Relaxed structures from a DFT study of Cu on Ir's site at the coherent twin boundary on (111) in Ir (Fm-3m)

They can include metastable forms and reference structures, such as a clean host or a free molecule. Learned potentials proposed many of the starting structures, and made any amorphous part.

A guest at one site (CuIr191), relaxed in r2SCAN:
192
Lattice="8.1569 -4.7094 0 0 9.4187 0 0 0 35.5277" pbc="T T T"
Ir 4.078 -2.355 -0.003
Ir 6.802 -2.362 -0.003
Cu 0 0 -0.003
Ir 2.711 0 -0.003
Ir 5.438 0 -0.003
Ir 1.355 2.348 -0.003
Ir 4.078 2.355 -0.003
Ir 6.802 2.362 -0.003
Ir 0 4.709 -0.003
Ir 2.719 4.709 -0.003
Ir 5.446 4.709 -0.003
Ir 1.355 7.071 -0.003
Ir 5.447 -3.145 2.206
Ir 1.359 -0.784 2.216
Ir 4.078 -0.789 2.213
Ir 6.801 -0.783 2.213
Ir 0 1.569 2.216
Ir 2.709 1.564 2.206
Ir 5.435 1.572 2.213
Ir 1.356 3.926 2.213
Ir 4.079 3.921 2.213
Ir 6.798 3.925 2.216
Ir 0 6.29 2.206
Ir 2.722 6.281 2.213
Ir 6.799 -3.925 4.437
Ir 2.716 -1.568 4.435
Ir 5.442 -1.571 4.435
Ir 1.358 0.784 4.437
Ir 4.076 0.782 4.435
Ir 6.796 0.789 4.435
Ir 0 3.136 4.435
Ir 2.715 3.139 4.435
Ir 5.441 3.141 4.435
Ir 1.361 5.498 4.435
Ir 4.081 5.491 4.435
Ir 0 7.851 4.437
Ir 4.074 -2.352 6.636
Ir 6.796 -2.355 6.648
Ir 0 0 6.644
Ir 2.72 0.001 6.648
Ir 5.438 0 6.646
Ir 1.361 2.355 6.648
Ir 4.083 2.357 6.636
Ir 6.798 2.354 6.648
Ir 0 4.704 6.636
Ir 2.719 4.709 6.646
Ir 5.437 4.71 6.648
Ir 1.359 7.063 6.648
Ir 5.439 -3.14 8.875
Ir 1.359 -0.785 8.875
Ir 4.078 -0.785 8.875
Ir 6.797 -0.785 8.875
Ir 0 1.569 8.875
Ir 2.718 1.569 8.875
Ir 5.438 1.57 8.875
Ir 1.359 3.924 8.875
Ir 4.079 3.925 8.875
Ir 6.798 3.925 8.875
Ir 0 6.281 8.875
Ir 2.719 6.279 8.875
Ir 4.079 -2.355 11.104
Ir 6.798 -2.354 11.106
Ir 0 0 11.107
Ir 2.719 -0.001 11.106
Ir 5.438 0 11.104
Ir 1.359 2.355 11.106
Ir 4.078 2.355 11.104
Ir 6.797 2.355 11.106
Ir 0 4.71 11.104
Ir 2.719 4.709 11.104
Ir 5.438 4.709 11.106
Ir 1.36 7.064 11.106
Ir 6.797 -3.924 13.315
Ir 2.719 -1.57 13.315
Ir 5.438 -1.57 13.315
Ir 1.36 0.785 13.315
Ir 4.079 0.785 13.315
Ir 6.797 0.785 13.315
Ir 0 3.14 13.315
Ir 2.719 3.14 13.315
Ir 5.437 3.139 13.315
Ir 1.359 5.494 13.315
Ir 4.078 5.495 13.315
Ir 0 7.849 13.315
Ir 5.438 -3.14 15.539
Ir 1.36 -0.785 15.539
Ir 4.078 -0.785 15.539
Ir 6.798 -0.785 15.539
Ir 0 1.57 15.539
Ir 2.719 1.57 15.539
Ir 5.438 1.57 15.539
Ir 1.359 3.925 15.539
Ir 4.078 3.924 15.539
Ir 6.797 3.924 15.539
Ir 0 6.279 15.539
Ir 2.719 6.279 15.539
Ir 4.078 -2.355 17.76
Ir 6.797 -2.355 17.76
Ir 0 0 17.76
Ir 2.719 0 17.76
Ir 5.438 0 17.76
Ir 1.359 2.355 17.76
Ir 4.078 2.355 17.76
Ir 6.797 2.355 17.76
Ir 0 4.709 17.76
Ir 2.719 4.709 17.76
Ir 5.438 4.709 17.76
Ir 1.359 7.064 17.76
Ir 6.797 -3.924 19.981
Ir 2.719 -1.57 19.981
Ir 5.438 -1.57 19.981
Ir 1.36 0.785 19.981
Ir 4.078 0.785 19.981
Ir 6.798 0.785 19.981
Ir 0 3.139 19.981
Ir 2.719 3.139 19.981
Ir 5.438 3.14 19.981
Ir 1.359 5.494 19.981
Ir 4.078 5.494 19.981
Ir 0 7.849 19.981
Ir 5.437 -3.139 22.206
Ir 1.36 -0.785 22.206
Ir 4.079 -0.785 22.206
Ir 6.797 -0.785 22.206
Ir 0 1.57 22.206
Ir 2.719 1.57 22.206
Ir 5.438 1.57 22.206
Ir 1.359 3.925 22.206
Ir 4.078 3.924 22.206
Ir 6.797 3.924 22.206
Ir 0 6.279 22.206
Ir 2.719 6.279 22.206
Ir 4.078 -2.355 24.417
Ir 6.797 -2.355 24.414
Ir 0 0 24.414
Ir 2.719 0.001 24.414
Ir 5.438 0 24.417
Ir 1.36 2.355 24.414
Ir 4.079 2.355 24.417
Ir 6.798 2.354 24.414
Ir 0 4.709 24.417
Ir 2.719 4.709 24.417
Ir 5.438 4.71 24.414
Ir 1.359 7.063 24.414
Ir 6.798 -3.925 26.645
Ir 2.718 -1.569 26.646
Ir 5.438 -1.57 26.646
Ir 1.359 0.785 26.645
Ir 4.078 0.785 26.646
Ir 6.797 0.785 26.646
Ir 0 3.138 26.646
Ir 2.719 3.139 26.646
Ir 5.439 3.14 26.646
Ir 1.359 5.495 26.646
Ir 4.079 5.494 26.646
Ir 0 7.849 26.645
Ir 4.083 -2.357 28.884
Ir 6.798 -2.354 28.873
Ir 0 0 28.877
Ir 2.72 -0.001 28.873
Ir 5.438 0 28.875
Ir 1.359 2.356 28.873
Ir 4.074 2.352 28.884
Ir 6.796 2.355 28.873
Ir 0 4.715 28.884
Ir 2.719 4.709 28.875
Ir 5.437 4.708 28.873
Ir 1.361 7.064 28.873
Ir 5.441 -3.141 31.086
Ir 1.358 -0.784 31.084
Ir 4.076 -0.782 31.085
Ir 6.796 -0.789 31.085
Ir 0 1.568 31.084
Ir 2.716 1.568 31.086
Ir 5.442 1.571 31.085
Ir 1.361 3.92 31.085
Ir 4.081 3.928 31.085
Ir 6.799 3.925 31.084
Ir 0 6.282 31.086
Ir 2.715 6.28 31.085
Ir 6.798 -3.925 33.305
Ir 2.709 -1.564 33.315
Ir 5.435 -1.572 33.308
Ir 1.359 0.784 33.305
Ir 4.078 0.789 33.308
Ir 6.801 0.783 33.308
Ir 0 3.129 33.315
Ir 2.722 3.137 33.308
Ir 5.447 3.145 33.315
Ir 1.356 5.493 33.308
Ir 4.079 5.498 33.308
Ir 0 7.85 33.305
